Relaxed structures: P63/mmc Ti(0001) on Cmcm HfTe5(010)

14 cells of Ti(0001) on 2 of HfTe5(010), with [5-4-10] along [100]; the film is strained by +3.1% and +2.1% in the plane and −1.7% along its normal. The learned potential PET-MAD placed the film on the substrate, for up to three pairs of terminations. DFT then relaxed up to 6 Å on each side of the interface, with the rest of the substrate held and the rest of the film rigid, and the same atoms of each slab alone.

The strained slab of P63/mmc Ti(0001) alone (Ti70), relaxed in r2SCAN+rVV10:
70
Lattice="7.989 0 0 0 13.7101 0 0 0 22.4" pbc="T T F"
Ti 0.754 0.19 6.77
Ti 5.887 1.171 6.777
Ti 3.036 2.148 6.772
Ti 0.18 3.132 6.774
Ti 5.318 4.108 6.772
Ti 2.46 5.091 6.777
Ti 7.6 6.062 6.772
Ti 4.744 7.047 6.773
Ti 1.895 8.026 6.771
Ti 7.027 9.007 6.775
Ti 4.175 9.984 6.773
Ti 1.318 10.966 6.776
Ti 6.461 11.942 6.773
Ti 3.603 12.925 6.775
Ti 4.204 0.864 8.894
Ti 1.349 1.843 8.89
Ti 6.486 2.825 8.893
Ti 3.633 3.802 8.89
Ti 0.779 4.781 8.895
Ti 5.914 5.762 8.891
Ti 3.063 6.742 8.893
Ti 0.209 7.718 8.889
Ti 5.344 8.698 8.893
Ti 2.49 9.679 8.892
Ti 7.625 10.655 8.895
Ti 4.774 11.638 8.89
Ti 1.92 12.617 8.893
Ti 7.06 13.595 8.891
Ti 0.753 0.198 11.204
Ti 5.889 1.177 11.204
Ti 3.036 2.156 11.204
Ti 0.182 3.136 11.204
Ti 5.318 4.115 11.204
Ti 2.465 5.094 11.204
Ti 7.601 6.074 11.204
Ti 4.747 7.053 11.204
Ti 1.894 8.032 11.204
Ti 7.03 9.011 11.204
Ti 4.177 9.991 11.204
Ti 1.324 10.97 11.204
Ti 6.459 11.949 11.204
Ti 3.606 12.929 11.204
Ti 4.201 0.865 13.523
Ti 1.348 1.844 13.523
Ti 6.484 2.824 13.523
Ti 3.631 3.803 13.523
Ti 0.777 4.782 13.523
Ti 5.913 5.761 13.523
Ti 3.06 6.741 13.523
Ti 0.207 7.72 13.523
Ti 5.343 8.699 13.523
Ti 2.489 9.679 13.523
Ti 7.625 10.658 13.523
Ti 4.772 11.637 13.523
Ti 1.919 12.617 13.523
Ti 7.054 13.596 13.523
Ti 0.757 0.201 15.657
Ti 5.892 1.181 15.657
Ti 3.039 2.16 15.657
Ti 0.186 3.139 15.657
Ti 5.322 4.118 15.657
Ti 2.468 5.098 15.657
Ti 7.604 6.077 15.657
Ti 4.751 7.056 15.657
Ti 1.898 8.036 15.657
Ti 7.034 9.015 15.657
Ti 4.18 9.994 15.657
Ti 1.327 10.973 15.657
Ti 6.463 11.953 15.657
Ti 3.61 12.932 15.657
